Relaxed structures from a DFT study of interstitial H near the interface of SiO2 on Si(111)

They can include metastable forms and reference structures, such as a clean host or a free molecule. Learned potentials proposed many of the starting structures, and made any amorphous part.

A periodic cell (H7O85Si182, net moment 1 μB), relaxed in r2SCAN:
274
Lattice="11.5491 0 0 0 13.3358 0 -0.2515 0.7446 30.4363" pbc="T T T"
Si 7.661 0.217 0.481
Si 9.625 3.71 0.574
Si 9.627 10.289 0.647
Si 5.661 10.372 0.598
Si 11.46 0.292 0.712
Si 3.77 0.408 0.724
Si 1.967 3.469 0.732
Si 0.004 6.907 0.714
Si 3.712 6.898 0.711
Si 1.87 10.299 0.687
Si 5.713 3.611 0.753
Si 7.624 6.844 0.84
Si 7.715 2.48 1.275
Si 7.631 9.179 1.308
Si 3.801 9.163 1.419
Si 5.722 12.571 1.419
Si 11.496 2.521 1.473
Si 1.873 5.726 1.517
Si 11.527 9.151 1.473
Si 1.878 12.532 1.452
Si 9.552 12.498 1.465
Si 5.659 5.82 1.557
Si 9.625 5.848 1.562
Si 3.869 2.522 1.71
Si 7.673 2.487 3.695
Si 7.638 9.171 3.716
Si 11.495 2.501 3.833
Si 3.802 9.16 3.786
Si 11.498 9.152 3.822
Si 1.87 12.505 3.812
Si 5.711 12.521 3.785
Si 9.558 12.497 3.811
Si 1.867 5.785 3.866
Si 5.692 5.829 3.887
Si 9.594 5.827 3.889
Si 3.815 2.497 4.002
Si 5.783 1.385 4.631
Si 9.564 1.388 4.597
Si 7.648 4.694 4.586
Si 1.883 8.038 4.595
Si 5.732 8.073 4.601
Si 9.553 8.073 4.606
Si 3.799 11.389 4.596
Si 7.631 11.379 4.576
Si 11.493 11.386 4.599
Si 1.858 1.374 4.659
Si 3.793 4.728 4.716
Si 11.5 4.702 4.676
Si 7.648 4.711 6.948
Si 7.641 11.375 6.944
Si 1.858 1.37 7.012
Si 5.75 1.375 6.983
Si 9.565 1.382 6.96
Si -0.05 4.711 7.014
Si 3.795 4.721 7.043
Si 1.879 8.045 6.952
Si 5.728 8.065 6.963
Si 9.561 8.062 6.971
Si 3.795 11.384 6.963
Si 11.488 11.384 6.957
Si 1.861 10.267 7.741
Si 3.807 0.271 7.772
Si 7.658 0.252 7.765
Si 11.473 0.26 7.78
Si 1.868 3.597 7.799
Si 5.74 3.601 7.764
Si 9.562 3.603 7.759
Si 7.641 6.937 7.761
Si -0.051 6.951 7.756
Si 3.803 6.954 7.771
Si 5.722 10.281 7.765
Si 9.566 10.282 7.766
Si -0.081 0.257 10.141
Si 3.8 0.271 10.142
Si 7.647 0.251 10.119
Si 1.869 3.6 10.143
Si 5.745 3.601 10.109
Si 9.565 3.608 10.107
Si -0.042 6.948 10.116
Si 3.8 6.942 10.12
Si 7.64 6.941 10.131
Si 1.85 10.257 10.097
Si 5.722 10.278 10.124
Si 9.569 10.281 10.132
Si -0.074 2.491 10.898
Si 3.817 2.518 10.899
Si 7.66 2.472 10.896
Si 1.88 5.826 10.918
Si 5.71 5.814 10.917
Si 9.582 5.837 10.886
Si -0.07 9.156 10.943
Si 3.783 9.168 10.88
Si 7.649 9.172 10.919
Si 1.857 12.472 10.885
Si 5.726 12.492 10.938
Si 9.544 12.49 10.97
Si -0.07 2.493 13.243
Si 3.829 2.545 13.247
Si 7.674 2.468 13.245
Si 9.599 5.839 13.235
Si 3.774 9.164 13.22
Si 1.846 12.453 13.233
Si 1.89 5.821 13.281
Si 5.703 5.802 13.279
Si -0.085 9.143 13.321
Si 7.653 9.176 13.283
Si 5.721 12.494 13.306
Si 9.517 12.496 13.346
Si 1.898 1.377 13.862
Si 7.682 4.703 13.948
Si 5.729 1.409 14.039
Si -0.042 4.709 14.044
Si 5.706 8.054 13.951
Si 3.782 11.368 14.035
Si 9.583 1.397 14.135
Si 1.877 8.042 14.055
Si 9.527 8.021 14.133
Si -0.104 11.381 14.078
Si 3.781 4.733 14.195
Si 7.602 11.363 14.202
Si 1.932 1.351 16.147
Si 7.711 4.667 16.264
Si 5.695 8.053 16.265
Si 5.72 1.422 16.383
Si -0.013 4.722 16.398
Si 1.883 8.041 16.408
Si 3.75 11.354 16.383
Si 11.384 11.37 16.437
Si 9.606 1.42 16.529
Si 9.488 7.955 16.528
Si 3.777 4.737 16.644
Si 7.555 11.342 16.628
Si 1.779 10.279 17.101
Si 0.066 13.63 17.084
Si 3.804 13.593 17.054
Si 1.818 3.454 17.181
Si 5.813 3.656 17.169
Si 7.456 6.807 17.153
Si -0.034 6.939 17.195
Si 7.611 13.656 17.199
Si 9.627 3.689 17.282
Si 3.854 7.059 17.311
Si 5.564 10.16 17.293
Si 9.498 10.169 17.315
H 3.754 13.628 18.534
O 0.516 0.464 18.668
O 6.914 6.503 18.702
O 1.679 10.3 18.731
O 7.422 0.553 18.819
O 1.524 2.992 18.754
O 6.163 3.899 18.771
O 9.746 3.914 18.921
O 4.124 7.451 18.911
O 5.252 9.848 18.902
O 9.559 9.941 18.956
Si 0.191 6.833 19.53
Si 1.172 1.636 19.581
Si 6.567 5.211 19.651
H 1.249 5.856 19.875
Si 4.546 8.721 19.87
O 10.29 6.273 20.083
O 0.619 8.299 20.136
O 7.978 11.679 20.061
Si 1.633 9.577 20.168
Si 8.015 13.286 20.186
O 2.499 1.064 20.296
Si 9.529 4.835 20.258
Si 8.902 10.389 20.37
O 9.519 13.814 20.393
O 7.933 4.955 20.468
O 3.158 9.2 20.549
O 5.306 5.431 20.646
O 0.097 1.939 20.741
O 7.996 9.241 21.044
O 5.553 8.449 21.126
O 1.125 10.688 21.21
O 10.056 10.756 21.413
O 7.167 13.773 21.431
Si 10.623 0.922 21.481
O 4.729 1.347 21.553
O 10.087 4.179 21.603
Si 3.135 1.421 21.733
Si 6.721 9.142 22.045
Si -0.116 11.313 22.018
O -0.15 12.927 21.961
O 2.681 2.914 22.172
Si 5.18 5.525 22.261
Si 5.99 0.846 22.421
O 1.355 6.733 22.603
O 6.274 10.606 22.561
O 10.014 1.797 22.706
O 6.623 6.099 22.686
O 3.919 6.438 22.748
O 2.613 13.727 22.877
Si 10.407 3.366 22.955
O 5.11 4.083 22.977
H 0.56 7.109 22.986
O 0.409 3.478 23.29
O 5.539 12.941 23.312
O 6.541 1.979 23.408
O 7.125 8.399 23.446
O 0 10.814 23.531
Si 1.972 3.36 23.568
Si 2.546 6.299 23.621
Si 6.005 11.516 23.873
Si 7.011 6.89 24.029
Si 5.932 3.284 24.115
O 2.493 4.767 24.105
O 9.68 4.011 24.23
Si 2.218 0.651 24.439
O 2.282 2.242 24.692
O 8.383 6.314 24.694
O 4.75 10.991 24.739
O 0.699 13.532 24.694
O 7.17 4.068 24.754
O 7.296 11.648 24.84
H 9.795 13.076 24.922
O 2.358 7.125 25.012
Si 0.67 10.523 24.959
O 2.25 10.811 24.994
Si 8.576 4.738 25.138
O 5.759 6.647 25.052
O 4.917 2.966 25.32
O 0.519 8.954 25.258
O 3.253 13.187 25.385
Si 3.518 11.6 25.584
Si 11.054 12.992 25.656
O -0.075 11.462 26.036
Si 1.424 7.898 26.078
Si 7.387 11.809 26.47
Si 5.677 6.308 26.64
O 8.908 4.602 26.709
H 8.461 1.596 26.764
Si 5.098 3.275 26.905
O 0.31 7.077 26.948
O 8.861 11.256 26.925
O 5.793 4.753 27.029
O 7.017 13.243 27.009
O 10.978 13.829 27.019
O 6.331 10.735 27.078
O 4.275 6.802 27.246
O 6.903 7.184 27.198
O 2.386 8.575 27.2
O 3.781 11.359 27.167
O 5.933 2.109 27.58
O 3.644 3.361 27.606
Si 7.41 1.4 27.813
O 1.464 1.928 27.841
O 10.641 3.006 27.776
O 10.622 9.356 27.778
O 9.401 7.061 27.933
Si -0.111 1.64 28.032
Si 10.852 7.756 28.028
Si 5.022 10.71 27.985
Si 9.245 3.779 28.082
Si 3.626 8.01 28.072
Si 9.321 10.278 28.115
Si 7.943 7.643 28.306
O 4.704 9.166 28.33
O 8.113 9.242 28.471
Si 2.634 2.689 28.645
O 8.066 2.849 28.608
O 7.418 13.965 29.334
O 9.554 4.729 29.397
O 5.245 11.414 29.425
O 11.159 1.063 29.518
O 3.189 7.478 29.532
O -0.101 7.562 29.519
O 9.581 11.151 29.455
O 3.392 1.576 29.573
O 1.965 3.867 29.572
H 1.595 11.034 29.631
H 5.251 4.399 29.718
O 7.348 7.113 29.703

A periodic cell (H7O85Si182, charge +1), relaxed in r2SCAN:
274
Lattice="11.5491 0 0 0 13.3358 0 -0.2515 0.7446 30.4363" pbc="T T T"
Si 9.495 3.624 0.546
Si 7.655 0.261 0.637
Si 11.424 0.245 0.707
Si 1.915 3.456 0.721
Si 0.031 6.915 0.727
Si 3.752 6.947 0.747
Si 9.555 10.242 0.67
Si 1.84 10.277 0.715
Si 5.593 10.335 0.692
Si 3.756 0.392 0.759
Si 5.65 3.605 0.808
Si 7.6 6.873 0.844
Si 7.62 2.488 1.429
Si 11.422 2.496 1.403
Si 9.6 5.815 1.448
Si 7.567 9.172 1.376
Si 1.845 12.513 1.447
Si 5.686 12.55 1.436
Si 1.888 5.722 1.475
Si 11.476 9.146 1.485
Si 3.737 9.164 1.532
Si 9.526 12.455 1.488
Si 5.651 5.821 1.577
Si 3.789 2.504 1.725
Si 7.633 2.483 3.809
Si 11.452 2.492 3.794
Si 1.866 5.775 3.841
Si 9.578 5.804 3.816
Si 11.467 9.145 3.837
Si 7.605 9.16 3.769
Si 1.843 12.497 3.817
Si 5.695 12.512 3.814
Si 9.536 12.474 3.84
Si 5.677 5.821 3.91
Si 3.765 9.158 3.872
Si 3.777 2.49 4.02
Si 1.81 1.367 4.645
Si 9.544 1.368 4.609
Si 7.636 4.709 4.603
Si 11.478 4.694 4.63
Si 1.839 8.017 4.609
Si 9.527 8.04 4.589
Si 5.699 8.057 4.635
Si 3.767 11.394 4.621
Si 7.605 11.368 4.603
Si 11.471 11.373 4.612
Si 5.726 1.368 4.664
Si 3.769 4.718 4.72
Si 1.827 1.362 7.007
Si 5.721 1.361 7.011
Si 9.551 1.368 6.972
Si 3.778 4.711 7.047
Si 7.64 4.71 6.963
Si 11.482 4.701 6.984
Si 1.851 8.026 6.964
Si 9.543 8.037 6.964
Si 5.709 8.051 6.99
Si 3.775 11.382 6.986
Si 7.623 11.364 6.967
Si 11.472 11.37 6.97
Si 1.842 10.25 7.747
Si 7.637 0.242 7.771
Si 11.454 0.245 7.787
Si 3.773 0.265 7.784
Si 1.844 3.588 7.785
Si 5.724 3.594 7.762
Si 9.552 3.593 7.753
Si 3.778 6.94 7.776
Si 7.624 6.928 7.774
Si 11.474 6.929 7.756
Si 5.699 10.271 7.775
Si 9.549 10.258 7.762
Si 1.855 3.59 10.134
Si 5.737 3.592 10.109
Si 9.559 3.597 10.104
Si -0.056 6.93 10.119
Si 3.786 6.929 10.123
Si 7.63 6.93 10.141
Si 1.84 10.24 10.105
Si 5.71 10.266 10.133
Si 9.559 10.26 10.133
Si 7.636 13.575 10.124
Si 11.457 13.577 10.147
Si 3.781 0.262 10.153
Si -0.083 2.477 10.891
Si 3.804 2.511 10.892
Si 7.653 2.461 10.89
Si 1.869 5.812 10.914
Si 5.697 5.803 10.913
Si 9.569 5.823 10.888
Si -0.081 9.137 10.946
Si 3.774 9.151 10.886
Si 7.637 9.159 10.924
Si 1.842 12.455 10.889
Si 5.711 12.48 10.936
Si 9.531 12.471 10.963
Si -0.07 2.478 13.235
Si 3.826 2.535 13.241
Si 7.675 2.455 13.24
Si 9.592 5.825 13.235
Si 3.776 9.147 13.228
Si 1.839 12.436 13.236
Si 1.891 5.81 13.277
Si 5.696 5.791 13.274
Si -0.087 9.126 13.328
Si 7.648 9.161 13.288
Si 5.716 12.479 13.303
Si 9.512 12.477 13.339
Si 1.896 1.363 13.851
Si 7.671 4.69 13.935
Si 5.726 1.396 14.022
Si -0.042 4.698 14.023
Si 5.707 8.035 13.966
Si 3.777 11.351 14.032
Si 9.585 1.376 14.12
Si 1.879 8.028 14.058
Si 9.521 8.005 14.135
Si -0.112 11.365 14.077
Si 3.781 4.72 14.191
Si 7.598 11.348 14.196
Si 1.944 1.34 16.137
Si 7.701 4.653 16.249
Si 5.709 8.031 16.289
Si 5.729 1.402 16.364
Si -0.002 4.71 16.37
Si 1.903 8.03 16.414
Si 3.752 11.336 16.38
Si 11.384 11.355 16.439
Si 9.625 1.396 16.515
Si 9.487 7.936 16.532
Si 3.79 4.724 16.643
Si 7.559 11.324 16.623
Si 3.814 13.576 17.04
Si 1.779 10.268 17.099
Si 0.09 13.613 17.086
Si 1.828 3.45 17.158
Si 5.817 3.624 17.165
Si 9.629 3.672 17.215
Si 7.464 6.775 17.182
Si -0.023 6.927 17.169
Si 7.623 13.639 17.172
Si 3.868 7.038 17.328
Si 5.566 10.148 17.291
Si 9.499 10.15 17.318
H 3.771 13.609 18.52
O 1.535 3.004 18.743
O 6.945 6.435 18.747
O 1.662 10.306 18.736
O 0.578 13.784 18.672
O 7.436 0.536 18.803
O 6.172 3.839 18.781
O 9.738 3.914 18.857
O 4.156 7.421 18.942
O 5.25 9.845 18.912
O 9.553 9.918 18.971
Si 0.158 6.84 19.496
Si 1.231 1.638 19.557
Si 6.598 5.128 19.669
H 1.172 5.842 19.912
Si 4.538 8.722 19.869
O 10.221 6.314 20.01
O 0.595 8.293 20.137
O 7.983 11.665 20.085
Si 8.051 13.271 20.149
Si 9.548 4.837 20.179
Si 1.618 9.564 20.156
O 2.587 1.133 20.286
O 9.566 13.779 20.345
Si 8.908 10.372 20.379
O 7.96 4.86 20.508
O 3.14 9.179 20.543
O 0.17 1.902 20.747
O 5.345 5.306 20.709
O 7.992 9.246 21.091
O 5.526 8.497 21.167
O 1.129 10.659 21.233
Si 10.661 0.891 21.434
O 10.056 10.737 21.436
O 7.226 13.785 21.413
O 10.27 4.186 21.457
O 4.805 1.468 21.602
Si 3.197 1.5 21.722
Si -0.111 11.294 22.024
O -0.14 12.909 21.978
Si 6.697 9.201 22.058
O 2.754 3 22.177
Si 5.224 5.527 22.296
Si 6.075 0.895 22.397
O 10.022 1.811 22.625
O 1.386 6.781 22.624
O 6.312 10.685 22.586
O 6.667 6.137 22.682
Si 10.489 3.362 22.802
O 3.961 6.426 22.773
H 0.707 7.38 22.94
O 2.666 13.803 22.864
O 5.227 4.168 23.211
O 0.439 3.424 23.325
O 5.594 13.04 23.345
O 6.711 2.036 23.371
O 7.039 8.467 23.499
Si 2.014 3.396 23.568
Si 2.572 6.342 23.635
O 0.005 10.826 23.554
Si 6.05 11.601 23.888
O 9.653 4.098 23.98
Si 6.98 6.95 24.022
O 2.484 4.812 24.121
Si 6.013 3.202 24.187
Si 2.281 0.71 24.429
O 8.387 6.362 24.623
O 2.391 2.3 24.695
O 0.755 13.626 24.702
O 4.837 11.06 24.797
H 9.877 13.028 24.802
O 2.314 10.868 24.925
O 7.348 11.783 24.855
Si 8.807 4.876 25.049
O 2.418 7.162 25.029
Si 0.734 10.566 24.956
O 7.367 3.882 25.078
O 5.795 6.569 25.077
O 0.598 9.003 25.287
O 5.101 2.722 25.404
O 3.313 13.239 25.372
Si 3.552 11.65 25.582
Si 11.096 13.028 25.606
H 7.481 3.373 25.937
O 0.033 11.534 26.044
Si 1.49 7.936 26.106
Si 7.546 12.024 26.447
O 9.304 4.766 26.565
Si 5.714 6.212 26.668
O 7.514 13.607 26.815
O 8.951 11.356 26.896
O 10.845 13.916 26.925
Si 4.98 3.178 26.969
O 5.715 4.626 27.006
O 0.353 7.131 26.962
O 7.087 6.852 27.183
O 2.491 8.598 27.193
O 3.759 11.417 27.17
O 4.371 6.777 27.312
O 6.367 11.326 27.269
O 8.18 2.692 27.411
O 3.497 3.275 27.53
O 5.765 2.046 27.81
O 10.622 9.378 27.765
Si 7.253 1.429 27.908
O 1.462 1.739 27.897
O 10.772 3.022 27.871
Si 9.353 3.752 27.853
Si 3.785 8.097 28.028
O 4.946 9.213 27.962
Si 9.286 10.263 28.045
Si 5.031 10.826 27.989
Si -0.123 1.551 28.06
O 9.488 7.048 28.141
Si 10.923 7.801 28.082
O 8.044 9.209 28.064
Si 7.974 7.61 28.274
Si 2.578 2.604 28.681
O 9.072 4.39 29.302
O 7.557 0.963 29.406
O 11.045 0.937 29.493
O 1.905 3.806 29.547
O 0.051 7.651 29.529
O 3.403 7.737 29.536
O 9.388 11.039 29.452
O 5.063 11.317 29.512
O 3.428 1.562 29.586
O 7.248 7.304 29.662
H 1.612 10.981 29.657
H 5.265 4.359 29.757

A periodic cell (H7O85Si182, charge +1), relaxed in r2SCAN:
274
Lattice="11.5491 0 0 0 13.3358 0 -0.2515 0.7446 30.4363" pbc="T T T"
Si 9.536 3.627 0.587
Si 7.617 0.209 0.652
Si 11.458 0.298 0.693
Si 0.022 6.91 0.727
Si 3.749 6.938 0.739
Si 1.854 10.285 0.707
Si 5.607 10.339 0.681
Si 9.595 10.279 0.654
Si 3.781 0.404 0.778
Si 1.944 3.473 0.761
Si 5.669 3.606 0.82
Si 7.604 6.857 0.817
Si 7.595 9.175 1.322
Si 7.638 2.467 1.402
Si 1.857 12.526 1.434
Si 11.455 2.516 1.455
Si 1.887 5.736 1.493
Si 9.598 5.82 1.473
Si 11.491 9.149 1.476
Si 3.752 9.162 1.511
Si 5.673 12.531 1.494
Si 9.553 12.486 1.467
Si 5.655 5.825 1.575
Si 3.813 2.511 1.756
Si 7.617 9.165 3.734
Si 7.641 2.478 3.793
Si 11.467 2.501 3.83
Si 9.579 5.814 3.833
Si 11.475 9.151 3.831
Si 1.85 12.506 3.81
Si 9.55 12.49 3.825
Si 1.867 5.786 3.855
Si 5.683 5.83 3.908
Si 3.772 9.16 3.859
Si 5.69 12.506 3.852
Si 3.789 2.496 4.045
Si 9.55 1.375 4.614
Si 7.636 4.705 4.598
Si 11.481 4.706 4.647
Si 1.846 8.027 4.611
Si 5.712 8.068 4.622
Si 9.531 8.052 4.587
Si 3.761 11.39 4.63
Si 7.62 11.37 4.59
Si 11.476 11.38 4.604
Si 1.822 1.37 4.662
Si 5.738 1.372 4.676
Si 3.774 4.73 4.726
Si 1.831 1.366 7.019
Si 5.725 1.368 7.02
Si 9.55 1.374 6.977
Si 7.637 4.713 6.961
Si 11.481 4.711 6.996
Si 1.852 8.037 6.966
Si 9.542 8.048 6.963
Si 5.712 8.061 6.982
Si 3.769 11.385 6.992
Si 7.629 11.368 6.958
Si 11.472 11.379 6.966
Si 3.778 4.721 7.053
Si 7.639 0.244 7.774
Si 3.776 0.269 7.79
Si 11.453 0.251 7.791
Si 1.844 3.595 7.791
Si 5.721 3.602 7.767
Si 9.549 3.599 7.756
Si 7.623 6.935 7.769
Si 11.473 6.94 7.757
Si 3.78 6.952 7.776
Si 1.836 10.258 7.752
Si 5.701 10.278 7.77
Si 9.55 10.267 7.763
Si 1.849 3.598 10.139
Si 5.728 3.601 10.113
Si 9.551 3.605 10.106
Si -0.062 6.94 10.119
Si 3.781 6.939 10.125
Si 7.623 6.938 10.138
Si 1.831 10.25 10.108
Si 5.705 10.275 10.129
Si 9.554 10.271 10.133
Si 7.631 13.58 10.126
Si 3.777 0.269 10.157
Si 11.45 0.25 10.151
Si 3.796 2.518 10.897
Si 7.643 2.469 10.888
Si 11.457 2.486 10.896
Si 1.861 5.822 10.916
Si 5.691 5.812 10.916
Si 9.562 5.832 10.886
Si -0.089 9.147 10.945
Si 3.766 9.163 10.883
Si 7.631 9.168 10.921
Si 1.837 12.465 10.892
Si 5.705 12.487 10.939
Si 9.525 12.48 10.968
Si -0.086 2.488 13.242
Si 3.812 2.542 13.246
Si 7.657 2.465 13.236
Si 9.581 5.836 13.233
Si 3.761 9.159 13.224
Si 1.83 12.448 13.239
Si 1.876 5.819 13.28
Si 5.686 5.8 13.278
Si -0.1 9.136 13.323
Si 7.637 9.172 13.285
Si 5.704 12.487 13.306
Si 9.501 12.488 13.344
Si 1.881 1.373 13.86
Si 7.663 4.699 13.936
Si 5.713 1.403 14.026
Si -0.059 4.708 14.03
Si 5.692 8.049 13.957
Si 3.765 11.361 14.036
Si 9.562 1.391 14.121
Si 1.864 8.039 14.056
Si 9.51 8.017 14.13
Si 11.428 11.373 14.074
Si 3.766 4.729 14.191
Si 7.586 11.357 14.199
Si 1.916 1.348 16.147
Si 7.693 4.664 16.25
Si 5.685 8.047 16.275
Si 5.706 1.412 16.37
Si -0.026 4.724 16.38
Si 1.88 8.045 16.412
Si 3.737 11.348 16.386
Si 11.372 11.364 16.433
Si 9.583 1.415 16.516
Si 9.474 7.954 16.526
Si 3.766 4.733 16.643
Si 7.543 11.335 16.626
Si 3.79 13.587 17.047
Si 1.765 10.281 17.11
Si 0.039 13.626 17.066
Si 1.8 3.459 17.164
Si 5.8 3.639 17.153
Si 9.613 3.685 17.249
Si 7.449 6.798 17.152
Si -0.043 6.942 17.177
Si 7.592 13.646 17.192
Si 3.844 7.05 17.314
Si 5.553 10.157 17.294
Si 9.49 10.167 17.312
H 3.76 13.618 18.527
O 0.465 0.472 18.665
O 1.484 3.013 18.748
O 6.927 6.473 18.716
O 1.656 10.312 18.748
O 7.401 0.525 18.827
O 6.163 3.861 18.766
O 9.736 3.916 18.899
O 4.12 7.439 18.927
O 5.245 9.848 18.916
O 9.565 9.948 18.966
Si 1.141 1.647 19.544
Si 0.158 6.846 19.506
Si 6.575 5.169 19.631
H 1.183 5.848 19.894
Si 4.53 8.72 19.864
O 10.233 6.31 20.046
O 7.962 11.653 20.106
O 2.481 1.073 20.246
Si 9.521 4.852 20.212
O 0.603 8.295 20.154
Si 1.618 9.574 20.172
Si 8.018 13.26 20.172
Si 8.908 10.37 20.376
O 9.524 13.786 20.376
O 7.926 4.906 20.487
O 5.3 5.376 20.637
O 3.144 9.194 20.559
O 0.1 1.93 20.751
O 5.537 8.45 21.141
O 8.007 9.21 21.056
O 1.117 10.665 21.251
O 10.044 10.738 21.445
Si 10.62 0.901 21.458
O 4.746 1.319 21.463
O 7.215 13.772 21.457
O 10.152 4.223 21.555
Si 3.148 1.424 21.654
Si 6.721 9.132 22.031
Si -0.127 11.303 22.038
O -0.165 12.921 21.984
O 2.779 2.939 22.116
Si 5.171 5.546 22.226
Si 5.959 0.777 22.354
O 1.333 6.731 22.611
O 6.324 10.595 22.591
O 9.994 1.821 22.666
O 6.634 6.071 22.655
O 3.932 6.458 22.741
Si 10.506 3.363 22.847
O 2.644 13.749 22.823
H 0.689 7.38 22.9
O 5.119 4.129 23.043
O 0.489 3.394 23.233
O 5.487 12.893 23.258
O 6.437 1.911 23.418
Si 2.055 3.363 23.508
O 7.094 8.383 23.456
Si 2.545 6.329 23.606
O -0.018 10.845 23.572
Si 6.025 11.514 23.877
Si 6.981 6.876 23.989
Si 5.837 3.214 24.105
O 2.508 4.785 24.058
O 9.806 4.024 24.165
Si 2.303 0.675 24.394
H 7.921 2.905 24.391
O 2.428 2.268 24.637
O 8.361 6.255 24.618
O 7.433 3.704 24.683
O 0.78 13.605 24.684
O 4.827 10.97 24.806
O 7.319 11.769 24.831
O 2.297 10.864 24.926
H 9.888 13.095 24.884
O 5.785 6.517 25.037
O 2.38 7.141 25.002
Si 0.715 10.578 24.972
Si 8.774 4.787 25.094
O 0.582 9.012 25.293
O 3.352 13.21 25.325
O 4.987 2.974 25.412
Si 3.556 11.618 25.574
Si 11.137 13.066 25.644
Si 1.474 7.927 26.091
O 0.034 11.555 26.067
Si 7.538 11.976 26.431
O 9.08 4.669 26.644
Si 5.763 6.286 26.654
O 7.519 13.551 26.809
O 10.98 0.66 26.943
O 8.944 11.303 26.871
Si 5.12 3.312 27.001
O 5.94 4.717 27.027
O 0.342 7.122 26.951
O 7.05 7.124 27.095
O 2.49 8.572 27.174
O 6.363 11.256 27.24
O 3.758 11.41 27.166
O 4.382 6.767 27.29
O 5.922 2.121 27.705
O 3.675 3.427 27.663
O 8.479 2.423 27.755
O 10.938 3.174 27.789
O 10.639 9.381 27.774
O 1.601 1.843 27.868
Si 9.425 3.704 27.929
Si 7.314 1.341 27.953
Si 0.007 1.689 28.033
Si 3.771 8.069 28.029
O 4.913 9.205 28.015
Si 5.024 10.817 27.995
O 9.462 7.065 28.061
Si 10.909 7.793 28.068
Si 9.332 10.299 28.084
Si 7.973 7.664 28.285
O 8.086 9.272 28.278
Si 2.695 2.684 28.715
O 9.206 4.428 29.349
O 7.339 0.735 29.437
O 9.505 11.149 29.439
O 11.142 1.115 29.478
O 0.008 7.613 29.524
O 3.373 7.678 29.526
O 5.075 11.35 29.504
O 3.511 1.603 29.61
O 1.955 3.836 29.593
O 7.257 7.213 29.641
H 1.619 10.988 29.65
H 5.26 4.365 29.772
